Relaxed structures from a DFT study of interstitial H near the interface of amorphous Al2O3 on β-Ga2O3(-201)

They can include metastable forms and reference structures, such as a clean host or a free molecule. Learned potentials proposed many of the starting structures, and made any amorphous part.

A periodic cell (Al48Ga60HO162, charge -1), relaxed in r2SCAN:
271
Lattice="10.5862 0 0 0.3246 10.5813 0 0 0 25.3893" pbc="T T T"
Al 0.449 9.944 0.012
Ga 5.97 8.707 0.127
H 3.777 4.148 0.162
Ga 1.482 4.31 0.243
Ga 7.811 0.162 0.412
Ga 9.859 2.244 0.381
O 3.287 4.495 0.932
O 5.49 7.032 0.873
O 7.616 9.092 1.041
O 0.969 2.702 1.056
O 0.302 5.524 1.146
O 4.774 9.95 1.095
O 9.588 0.46 1.179
O 6.2 4.017 1.184
O 8.349 6.14 1.185
O 2.683 7.582 1.216
O 6.637 1.43 1.29
O 3.884 1.867 1.283
O 10.494 8.483 1.293
O 1.85 10.405 1.289
O 8.814 3.37 1.457
Ga 6.442 5.888 2.014
Ga 3.228 9.186 2.081
Ga 2.065 1.584 2.195
Ga 1.088 7.155 2.166
Ga 8.682 8.004 2.188
Ga 4.316 3.656 2.321
Ga 5.058 0.733 2.421
Ga 7.27 2.891 2.489
Ga 9.384 4.948 2.484
Ga 10.852 10.07 2.612
O 4.924 5.28 3.161
O 7.136 7.34 3.209
O 3.309 0.336 3.29
O 2.748 3.097 3.316
O 9.888 6.714 3.269
O 5.509 2.49 3.387
O 7.662 4.622 3.379
O 2.07 5.98 3.41
O 4.276 8.176 3.441
O 1.498 8.791 3.385
O 0.62 1.05 3.467
O 9.269 9.427 3.461
O 6.451 10.231 3.534
O 8.31 1.747 3.623
O 10.502 3.912 3.602
Ga 3.763 6.487 3.944
Ga 5.981 8.507 4.023
Ga 10.004 2.235 4.143
Ga 1.636 4.329 4.087
Ga 7.798 0.073 4.156
Ga 3.182 0.508 5.127
Ga 9.751 6.877 5.12
Ga 5.389 2.616 5.249
Ga 7.563 4.761 5.213
Ga 1.385 8.934 5.221
O 4.88 0.933 5.742
O 0.847 7.268 5.749
O 7.082 3.076 5.782
O 9.262 5.208 5.754
O 3.055 9.428 5.769
O 3.659 6.593 5.87
O 5.858 8.694 5.915
O 7.688 0.242 6.004
O 2.066 1.693 5.984
O 9.876 2.371 6.002
O 4.231 3.824 5.966
O 1.491 4.478 5.956
O 6.41 5.947 5.966
O 8.61 8.043 5.966
O 10.8 10.146 5.983
Ga 4.096 8.341 6.938
Ga 0.509 1.115 6.983
Ga 8.117 2.01 7.017
Ga 2.679 3.236 6.981
Ga 10.294 4.133 6.988
Ga 4.85 5.374 6.951
Ga 1.901 6.224 6.958
Ga 7.054 7.476 6.966
Ga 9.239 9.574 6.985
Ga 6.254 10.46 6.979
O 9.322 0.763 8.01
O 6.549 1.43 8.012
O 0.921 2.891 8.002
O 8.742 3.555 8.03
O 3.109 5.015 7.996
O 0.356 5.648 8.023
O 5.276 7.114 7.984
O 2.532 7.764 7.972
O 7.461 9.219 8
O 4.719 9.87 8
O 1.539 0.058 8.235
O 3.725 2.183 8.224
O 5.893 4.312 8.226
O 8.083 6.417 8.231
O 10.271 8.517 8.232
Ga 3.242 0.494 8.762
Ga 5.41 2.634 8.795
Ga 7.582 4.748 8.805
Ga 9.781 6.839 8.794
Ga 1.386 8.949 8.774
Ga 5.171 7.256 9.845
Ga 9.199 0.912 9.862
Ga 0.79 3.047 9.855
Ga 2.982 5.156 9.858
Ga 7.349 9.366 9.857
O 0.306 1.363 10.417
O 2.49 3.474 10.412
O 4.671 5.591 10.443
O 6.861 7.689 10.43
O 9.039 9.812 10.423
O 3.123 0.64 10.627
O 8.04 2.116 10.632
O 10.217 4.244 10.633
O 4.007 8.444 10.62
O 1.257 9.092 10.636
O 6.188 10.577 10.611
O 5.298 2.775 10.659
O 7.474 4.895 10.675
O 1.829 6.344 10.665
O 9.669 6.993 10.663
Ga 1.357 0.284 11.627
Ga 6.484 1.532 11.648
Ga 4.644 9.988 11.625
Ga 3.535 2.415 11.661
Ga 8.669 3.661 11.658
Ga 5.702 4.534 11.709
Ga 0.261 5.77 11.684
Ga 7.893 6.636 11.709
Ga 2.457 7.878 11.663
Ga 10.088 8.739 11.665
O 1.988 1.815 12.64
O 10.709 10.291 12.631
O 4.736 1.178 12.712
O 6.935 3.305 12.738
O 4.132 3.961 12.669
O 6.327 6.072 12.707
O 8.531 8.179 12.667
O 2.878 9.617 12.668
O 7.522 0.453 12.837
O 9.716 2.588 12.834
O 9.122 5.424 12.772
O 0.689 7.543 12.786
O 5.685 8.918 12.833
O 1.301 4.688 12.852
O 3.466 6.854 12.949
Ga 9.222 0.908 13.349
Ga 0.825 3.009 13.392
Ga 7.37 9.358 13.416
Ga 2.97 5.158 13.455
Ga 5.164 7.278 13.468
Al 2.793 9.748 14.438
Al 4.672 1.223 14.517
Al 6.894 3.397 14.537
Al 9.143 5.512 14.595
Al 0.567 7.656 14.602
O 4.453 10.164 14.932
O 6.301 1.775 14.992
O 1.299 0.271 15.134
O 8.553 3.891 15.073
O 0.193 5.987 15.112
O 9.088 0.996 15.183
O 0.744 2.943 15.221
O 5.675 4.549 15.207
O 2.168 8.252 15.16
O 3.53 2.326 15.347
O 2.888 5.067 15.263
O 8.016 6.694 15.311
O 5.337 7.386 15.313
O 7.268 9.504 15.254
O 9.99 8.771 15.395
Al 6.441 6.088 15.929
Al 1.86 1.736 16.008
Al 7.309 0.693 16.112
Al 4.07 3.913 16.097
Al 9.647 2.758 16.221
Al 5.565 9.069 16.165
Al 10.503 10.373 16.172
Al 1.364 5.17 16.447
Al 8.464 8.309 16.431
O 5.642 0.148 17.042
Al 2.34 8.327 16.972
O 0.113 1.398 17.119
O 7.977 2.279 17.055
O 10.487 4.196 17.195
O 3.951 9.068 17.25
O 8.729 10.22 17.229
O 1.503 6.797 17.341
O 6.749 8.096 17.337
O 2.655 4.182 17.422
O 6.942 5.261 17.397
O 1.047 9.487 17.439
O 2.609 1.055 17.538
O 5.1 3.527 17.653
O 9.314 7.201 17.699
Al 4.097 0.161 17.91
Al 6.981 3.416 18.098
Al 1.081 0.451 18.287
Al 8.222 5.95 18.374
Al 3.816 4.119 18.719
Al 0.327 7.427 18.704
Al 7.807 0.552 18.815
Al 10.234 4.121 18.936
O 8.476 4.258 18.984
O 6.627 1.911 19.146
Al 6.625 8.28 19.119
O 4.182 5.578 19.634
O 10.691 5.769 19.577
O 2.093 7.912 19.609
O 4.375 0.453 19.652
O 7.487 6.817 19.721
O 4.91 8.34 19.695
O 7.552 9.649 19.688
O 9.153 0.724 19.885
O 0.498 2.902 19.87
O 10.292 8.619 19.899
O 1.17 0.179 19.95
O 3.502 2.939 19.988
Al 3.595 7.178 20.11
Al 5.226 2.083 20.269
Al 4.409 9.724 20.78
Al 10.552 1.303 20.904
Al 1.977 3.118 20.862
O 5.871 3.732 20.918
Al 1.218 9.108 20.856
Al 9.057 9.629 20.859
Al 5.034 5.292 21.309
Al 0.352 5.83 21.338
Al 7.981 6.515 21.406
O 1.72 4.715 21.651
O 4.048 6.858 21.803
O 2.911 9.45 21.754
O 1.562 1.835 21.946
O 9.243 5.263 21.862
O 8.622 8.07 21.904
O 10.597 10.264 21.914
O 5.4 1.494 21.971
O 0.869 7.395 21.98
O 5.592 9.33 22.008
O 6.384 6.267 22.056
O 9.494 2.242 22.243
O 8.145 10.572 22.316
O 4.237 4.32 22.61
Al 6.155 0.08 22.733
Al 5.595 3.147 22.746
Al 5.447 7.677 22.818
Al 8.883 3.759 22.919
Al 9.265 0.678 23.212
Al 2.705 4.914 23.229
O 7.173 3.716 23.489
Al 3.051 9.457 23.55
Al 8.553 8.372 23.648
Al 1.745 1.753 23.671
Al 0.805 7.381 23.724
O 6.876 8.005 23.974
O 3.037 0.562 24.107
O 2.174 3.399 24.117
O 4.333 8.392 24.141
O 1.459 5.824 24.165
O 9.695 7.115 24.25
O 1.484 8.929 24.244
O 0.237 1.041 24.348
O 5.225 2.479 24.43
O 9.393 9.771 24.393
O 9.707 4.158 24.462
O 6.23 10.567 24.498
O 8.248 1.706 24.699
Al 4.481 0.988 25.145
Al 6.798 2.909 25.156
Al 9.534 5.711 25.294
Ga 3.877 6.601 25.264

A periodic cell (Al48Ga60HO162, charge +1), relaxed in HSE06:
271
Lattice="10.5862 0 0 0.3246 10.5813 0 0 0 25.3893" pbc="T T T"
Al 0.44 9.86 0.046
Ga 5.954 8.628 0.138
Ga 3.658 6.617 0.217
Ga 7.7 0.186 0.362
Ga 9.976 2.016 0.513
Ga 1.686 4.2 0.471
O 5.434 6.886 0.745
O 3.406 4.759 0.808
O 6.444 4.069 0.996
O 0.379 5.463 1.004
O 7.588 9.063 1
O 1.031 2.619 1.12
O 4.759 9.927 1.075
O 9.563 0.349 1.213
O 8.409 6.172 1.186
O 3.876 1.894 1.295
O 8.845 3.327 1.323
O 2.605 7.641 1.303
O 10.483 8.429 1.312
O 1.835 10.376 1.349
O 6.621 1.291 1.438
Ga 6.448 5.834 1.99
Ga 4.211 3.706 2.249
Ga 8.654 8.025 2.183
Ga 3.216 9.229 2.168
Ga 2.075 1.525 2.291
Ga 1.034 7.174 2.294
Ga 7.219 2.837 2.416
Ga 5.084 0.732 2.459
Ga 9.365 4.939 2.475
Ga 10.832 10.048 2.667
O 4.918 5.271 3.086
O 7.091 7.318 3.129
O 2.693 3.154 3.244
O 3.317 0.335 3.316
O 5.461 2.559 3.337
O 7.663 4.579 3.321
O 9.906 6.674 3.269
O 2.077 5.96 3.402
O 4.289 8.133 3.405
O 1.476 8.784 3.435
O 0.588 1.041 3.488
O 10.492 3.878 3.528
O 9.231 9.406 3.458
O 8.312 1.746 3.578
O 6.429 10.191 3.571
Ga 3.771 6.457 3.971
Ga 5.979 8.47 4.048
Ga 1.592 4.337 4.114
Ga 7.776 0.082 4.15
Ga 9.978 2.231 4.174
Ga 3.2 0.487 5.19
Ga 5.38 2.63 5.22
Ga 7.561 4.732 5.188
Ga 9.754 6.849 5.151
Ga 1.385 8.916 5.289
O 4.904 0.935 5.71
O 7.082 3.05 5.737
O 9.267 5.163 5.704
O 0.86 7.23 5.731
O 3.081 9.389 5.743
O 6.413 5.924 5.937
O 3.667 6.565 5.861
O 5.86 8.66 5.916
O 7.693 0.233 5.994
O 2.062 1.681 5.979
O 9.871 2.362 6.008
O 4.215 3.816 5.951
O 1.474 4.456 5.955
O 8.61 8.022 5.958
O 10.797 10.134 5.995
Ga 0.501 1.108 7.007
Ga 8.103 2.002 7.025
Ga 2.674 3.224 6.995
Ga 10.277 4.119 7.01
Ga 4.853 5.355 6.953
Ga 1.892 6.205 6.984
Ga 7.054 7.454 6.969
Ga 4.104 8.323 6.96
Ga 9.229 9.564 6.997
Ga 6.262 10.458 6.983
O 2.518 7.764 7.945
O 9.315 0.756 8.011
O 6.538 1.429 7.995
O 0.914 2.879 8.005
O 8.718 3.553 8.009
O 3.098 5.002 7.994
O 0.331 5.644 8.002
O 5.274 7.093 7.981
O 7.46 9.209 7.994
O 4.712 9.876 7.968
O 1.55 0.033 8.219
O 3.727 2.162 8.209
O 5.894 4.291 8.208
O 8.086 6.394 8.214
O 10.275 8.495 8.218
Ga 3.241 0.482 8.774
Ga 5.402 2.623 8.801
Ga 7.57 4.739 8.814
Ga 9.77 6.831 8.808
Ga 1.38 8.938 8.786
Ga 9.201 0.891 9.873
Ga 0.795 3.024 9.87
Ga 2.986 5.131 9.872
Ga 5.179 7.231 9.856
Ga 7.354 9.344 9.863
O 0.315 1.335 10.404
O 2.499 3.447 10.402
O 4.681 5.563 10.429
O 6.87 7.664 10.418
O 9.046 9.787 10.411
O 3.13 0.618 10.628
O 8.045 2.094 10.637
O 10.222 4.221 10.636
O 4.013 8.42 10.619
O 1.262 9.071 10.638
O 6.195 10.553 10.615
O 5.302 2.753 10.657
O 7.477 4.875 10.675
O 1.834 6.322 10.667
O 9.671 6.972 10.667
Ga 1.358 0.266 11.634
Ga 6.486 1.513 11.648
Ga 4.646 9.968 11.625
Ga 3.539 2.397 11.67
Ga 8.671 3.643 11.66
Ga 5.703 4.517 11.716
Ga 0.262 5.751 11.69
Ga 7.894 6.618 11.72
Ga 2.46 7.857 11.665
Ga 10.088 8.723 11.674
O 1.986 1.8 12.633
O 10.704 10.282 12.624
O 4.739 1.166 12.717
O 6.934 3.291 12.737
O 4.127 3.95 12.659
O 6.322 6.061 12.7
O 8.523 8.169 12.659
O 2.881 9.601 12.665
O 7.524 0.441 12.841
O 9.716 2.573 12.835
O 9.121 5.405 12.779
O 0.687 7.529 12.784
O 5.683 8.904 12.835
O 1.301 4.668 12.855
O 3.467 6.834 12.949
Ga 9.22 0.897 13.351
Ga 0.824 2.992 13.39
Ga 7.366 9.348 13.41
Ga 2.968 5.141 13.455
Ga 5.161 7.265 13.465
Al 2.802 9.734 14.432
Al 4.678 1.213 14.521
Al 6.891 3.38 14.532
Al 9.149 5.487 14.603
Al 0.568 7.644 14.598
O 4.457 10.156 14.942
O 6.305 1.762 15.007
O 8.545 3.868 15.091
O 0.196 5.978 15.117
O 1.303 0.236 15.15
O 9.088 0.991 15.188
O 0.742 2.897 15.215
O 5.673 4.527 15.21
O 2.172 8.24 15.151
O 7.271 9.496 15.25
O 2.883 5.04 15.261
O 8.024 6.674 15.315
O 5.349 7.375 15.309
O 3.536 2.308 15.364
O 9.993 8.761 15.39
Al 6.442 6.068 15.905
Al 1.865 1.707 16.001
Al 7.317 0.668 16.105
Al 4.065 3.901 16.105
Al 9.656 2.723 16.21
Al 5.572 9.059 16.159
Al 10.498 10.357 16.172
Al 1.375 5.173 16.444
Al 8.463 8.31 16.412
Al 2.354 8.322 16.948
O 5.656 0.132 17.066
O 0.115 1.368 17.122
O 7.985 2.234 17.11
O 10.497 4.174 17.171
O 8.737 10.208 17.224
O 1.517 6.804 17.337
O 6.761 8.101 17.328
O 3.96 9.055 17.255
O 2.665 4.206 17.436
O 6.929 5.263 17.389
O 2.611 1.03 17.54
O 1.036 9.445 17.461
O 5.098 3.54 17.674
O 9.312 7.223 17.696
Al 4.103 0.148 17.912
Al 6.976 3.431 18.084
Al 1.088 0.423 18.271
Al 8.2 5.983 18.345
Al 3.821 4.157 18.727
Al 0.332 7.478 18.65
Al 7.806 0.61 18.783
Al 10.222 4.142 18.895
O 8.471 4.298 18.975
Al 6.643 8.337 19.088
O 6.624 1.966 19.192
O 10.725 5.785 19.512
O 2.124 7.957 19.617
O 4.367 0.484 19.666
O 4.176 5.607 19.666
O 7.471 6.858 19.698
O 4.945 8.4 19.711
O 7.559 9.695 19.689
O 1.168 0.213 19.948
O 9.142 0.737 19.887
O 0.448 2.915 19.867
O 10.314 8.622 19.919
O 3.477 2.98 20.001
Al 3.63 7.231 20.093
Al 5.198 2.101 20.274
Al 1.929 3.099 20.809
Al 1.247 9.145 20.827
Al 9.067 9.669 20.836
Al 4.417 9.759 20.798
Al 10.534 1.312 20.884
O 5.768 3.759 20.98
Al 0.339 5.877 21.244
Al 5.021 5.353 21.34
Al 7.978 6.573 21.358
O 1.64 4.691 21.661
O 9.236 5.302 21.757
O 4.11 6.927 21.784
O 2.918 9.467 21.771
O 8.637 8.097 21.897
O 10.607 10.296 21.917
O 5.373 1.518 21.999
O 1.587 1.859 21.959
O 0.926 7.349 21.98
O 6.421 6.278 22.079
O 5.542 9.382 22.101
O 7.838 0.027 22.334
O 9.523 2.277 22.252
Al 6.177 0.127 22.741
Al 5.543 3.166 22.747
Al 8.802 3.812 22.713
O 4.26 4.48 22.782
Al 5.487 7.695 22.808
Al 9.293 0.695 23.225
Al 2.604 4.783 23.157
O 7.136 3.63 23.377
Al 8.621 8.377 23.63
Al 3.118 9.429 23.557
Al 1.744 1.72 23.677
Al 1.007 7.401 23.7
O 6.915 8.04 23.975
O 3.055 0.534 24.129
O 1.94 3.451 24.141
O 2.211 6.157 24.217
O 9.889 7.132 24.2
O 4.289 8.189 24.19
O 1.544 8.958 24.268
O 0.271 1.009 24.394
O 4.937 2.541 24.397
O 9.204 4.369 24.403
O 9.405 9.774 24.402
O 5.941 0.082 24.509
O 8.371 1.741 24.745
H 4.708 3.284 24.966
Al 7.688 3.462 25.127
Al 4.478 0.949 25.206
Al 9.576 5.824 25.298

A periodic cell (Al48Ga60HO162, net moment 1 μB), relaxed in HSE06:
271
Lattice="10.5862 0 0 0.3246 10.5813 0 0 0 25.3893" pbc="T T T"
H 3.862 4.12 0.042
Al 0.464 9.93 0.017
Ga 3.853 6.782 0.092
Ga 6.024 8.754 0.137
Ga 1.53 4.31 0.244
Ga 7.857 0.179 0.434
Ga 9.878 2.253 0.374
O 3.382 4.546 0.776
O 5.54 7.067 0.881
O 0.988 2.718 1.038
O 0.347 5.542 1.102
O 7.644 9.12 1.053
O 4.781 9.967 1.104
O 9.614 0.477 1.178
O 6.207 4.024 1.187
O 8.373 6.151 1.194
O 6.658 1.451 1.277
O 3.888 1.883 1.276
O 2.677 7.652 1.281
O 10.509 8.499 1.311
O 1.86 10.425 1.304
O 8.828 3.396 1.435
Ga 6.476 5.903 2.042
Ga 2.073 1.618 2.198
Ga 1.07 7.188 2.219
Ga 8.702 8.035 2.208
Ga 3.23 9.263 2.159
Ga 4.35 3.689 2.267
Ga 5.073 0.765 2.424
Ga 7.288 2.91 2.488
Ga 9.396 4.961 2.485
Ga 10.868 10.107 2.622
O 4.916 5.32 3.112
O 2.758 3.172 3.235
O 7.152 7.37 3.204
O 3.32 0.37 3.301
O 9.908 6.728 3.27
O 5.517 2.515 3.375
O 7.67 4.644 3.375
O 2.09 6.007 3.401
O 4.299 8.195 3.444
O 1.506 8.827 3.405
O 0.631 1.092 3.457
O 9.281 9.464 3.455
O 6.47 10.254 3.523
O 8.331 1.768 3.61
O 10.522 3.931 3.585
Ga 3.778 6.512 3.963
Ga 5.999 8.536 4.034
Ga 1.651 4.359 4.085
Ga 7.809 0.103 4.165
Ga 10.017 2.263 4.155
Ga 9.764 6.884 5.138
Ga 3.199 0.517 5.152
Ga 5.4 2.629 5.245
Ga 7.574 4.769 5.223
Ga 1.393 8.949 5.249
O 4.9 0.943 5.728
O 9.277 5.209 5.735
O 0.866 7.272 5.735
O 7.096 3.08 5.763
O 3.074 9.431 5.759
O 1.506 4.486 5.947
O 3.674 6.599 5.87
O 5.874 8.704 5.916
O 7.699 0.253 6.005
O 2.076 1.705 5.983
O 9.887 2.383 6.004
O 4.242 3.832 5.964
O 6.421 5.954 5.968
O 8.624 8.051 5.969
O 10.809 10.159 5.993
Ga 0.516 1.131 6.994
Ga 8.121 2.023 7.026
Ga 2.687 3.249 6.985
Ga 10.299 4.143 6.996
Ga 4.859 5.383 6.958
Ga 1.907 6.233 6.966
Ga 7.063 7.487 6.971
Ga 4.106 8.352 6.951
Ga 9.245 9.587 6.995
Ga 6.264 10.474 6.988
O 9.324 0.777 8.013
O 6.548 1.449 8.001
O 0.925 2.904 8.002
O 8.738 3.575 8.015
O 3.112 5.026 7.996
O 0.353 5.665 8.005
O 5.28 7.124 7.985
O 2.53 7.782 7.957
O 7.466 9.23 8.002
O 4.72 9.891 7.987
O 1.55 0.063 8.229
O 3.732 2.188 8.219
O 5.902 4.317 8.223
O 8.093 6.422 8.226
O 10.281 8.522 8.228
Ga 3.246 0.505 8.769
Ga 5.411 2.645 8.8
Ga 7.584 4.76 8.811
Ga 9.785 6.85 8.8
Ga 1.39 8.96 8.78
Ga 9.203 0.907 9.871
Ga 0.795 3.042 9.862
Ga 2.987 5.15 9.867
Ga 5.177 7.251 9.853
Ga 7.354 9.36 9.865
O 0.313 1.356 10.409
O 2.496 3.467 10.406
O 4.678 5.584 10.435
O 6.867 7.682 10.425
O 9.045 9.806 10.417
O 3.129 0.633 10.629
O 8.044 2.106 10.641
O 10.222 4.234 10.64
O 4.013 8.434 10.629
O 1.264 9.086 10.638
O 6.194 10.568 10.621
O 5.301 2.768 10.661
O 7.479 4.889 10.677
O 1.835 6.335 10.674
O 9.675 6.987 10.664
Ga 1.357 0.279 11.631
Ga 4.644 9.983 11.629
Ga 6.484 1.526 11.652
Ga 3.535 2.41 11.667
Ga 8.669 3.656 11.66
Ga 5.701 4.529 11.715
Ga 0.261 5.764 11.689
Ga 7.893 6.631 11.716
Ga 2.459 7.872 11.668
Ga 10.088 8.735 11.67
O 1.983 1.813 12.632
O 10.702 10.293 12.622
O 4.731 1.175 12.718
O 6.929 3.3 12.739
O 4.124 3.962 12.661
O 6.32 6.072 12.7
O 8.523 8.181 12.659
O 2.875 9.611 12.67
O 7.519 0.448 12.843
O 9.712 2.582 12.836
O 9.118 5.419 12.775
O 0.682 7.54 12.789
O 5.681 8.915 12.839
O 1.297 4.68 12.857
O 3.463 6.846 12.956
Ga 9.216 0.904 13.349
Ga 0.82 3.003 13.39
Ga 7.364 9.355 13.417
Ga 2.964 5.152 13.458
Ga 5.16 7.275 13.466
Al 2.788 9.734 14.438
Al 4.663 1.213 14.522
Al 6.882 3.384 14.537
Al 9.136 5.497 14.598
Al 0.554 7.648 14.603
O 4.444 10.156 14.941
O 6.291 1.763 14.998
O 1.291 0.246 15.14
O 8.54 3.877 15.074
O 0.184 5.98 15.114
O 9.079 0.985 15.184
O 0.733 2.908 15.215
O 5.663 4.533 15.21
O 2.156 8.242 15.159
O 2.872 5.043 15.264
O 8.009 6.68 15.311
O 5.337 7.378 15.31
O 7.259 9.495 15.256
O 3.522 2.311 15.363
O 9.977 8.761 15.397
Al 6.432 6.074 15.916
Al 1.849 1.712 16.003
Al 7.302 0.679 16.111
Al 4.055 3.902 16.106
Al 9.638 2.732 16.205
Al 5.557 9.059 16.166
Al 10.489 10.359 16.17
Al 1.359 5.165 16.447
Al 8.447 8.303 16.425
Al 2.329 8.32 16.964
O 5.634 0.134 17.057
O 0.099 1.375 17.114
O 7.964 2.26 17.062
O 10.48 4.175 17.174
O 8.71 10.211 17.233
O 1.489 6.794 17.34
O 6.739 8.088 17.337
O 3.939 9.056 17.254
O 2.655 4.2 17.437
O 6.921 5.258 17.39
O 1.027 9.464 17.444
O 2.594 1.037 17.542
O 5.089 3.534 17.666
O 9.291 7.201 17.698
Al 4.084 0.147 17.912
Al 6.966 3.412 18.078
Al 1.066 0.431 18.273
Al 8.195 5.953 18.362
Al 3.814 4.135 18.73
Al 0.306 7.425 18.678
Al 7.77 0.545 18.811
Al 10.198 4.106 18.9
O 8.449 4.259 18.966
Al 6.611 8.274 19.11
O 6.609 1.929 19.165
O 10.659 5.753 19.54
O 2.085 7.906 19.616
O 4.358 0.453 19.661
O 4.162 5.575 19.679
O 7.461 6.807 19.72
O 4.904 8.342 19.707
O 7.526 9.639 19.696
O 0.436 2.86 19.826
O 1.135 0.171 19.939
O 9.107 0.692 19.898
O 10.282 8.594 19.903
O 3.482 2.941 19.988
Al 3.587 7.187 20.124
Al 5.207 2.082 20.285
Al 1.917 3.049 20.773
Al 1.208 9.103 20.83
Al 4.399 9.72 20.782
Al 10.503 1.274 20.89
Al 9.04 9.61 20.85
O 5.798 3.736 20.985
Al 0.297 5.82 21.286
Al 5.007 5.315 21.353
Al 7.963 6.502 21.396
O 1.64 4.648 21.584
O 2.895 9.439 21.746
O 9.215 5.241 21.842
O 4.055 6.879 21.817
O 1.54 1.812 21.914
O 8.623 8.043 21.901
O 10.582 10.242 21.91
O 5.395 1.496 21.99
O 0.87 7.33 21.977
O 6.382 6.266 22.082
O 5.546 9.34 22.05
O 9.479 2.219 22.249
O 8.136 10.533 22.342
Al 6.147 0.079 22.745
O 4.238 4.407 22.744
Al 5.581 3.155 22.771
Al 5.462 7.681 22.823
Al 8.875 3.743 22.92
Al 2.578 4.759 23.097
Al 9.263 0.652 23.214
O 7.171 3.699 23.511
Al 3.059 9.43 23.533
Al 1.72 1.697 23.634
Al 8.586 8.358 23.638
Al 0.867 7.347 23.712
O 6.894 8.025 23.979
O 3.035 0.537 24.091
O 2.091 3.357 24.081
O 1.764 5.895 24.184
O 9.758 7.086 24.238
O 4.295 8.3 24.162
O 1.502 8.907 24.248
O 0.237 1.014 24.346
O 5.212 2.479 24.446
O 9.742 4.183 24.428
O 9.409 9.752 24.407
O 6.203 10.56 24.503
O 8.266 1.7 24.701
Al 4.465 0.977 25.15
Al 6.798 2.883 25.17
Al 9.537 5.705 25.302
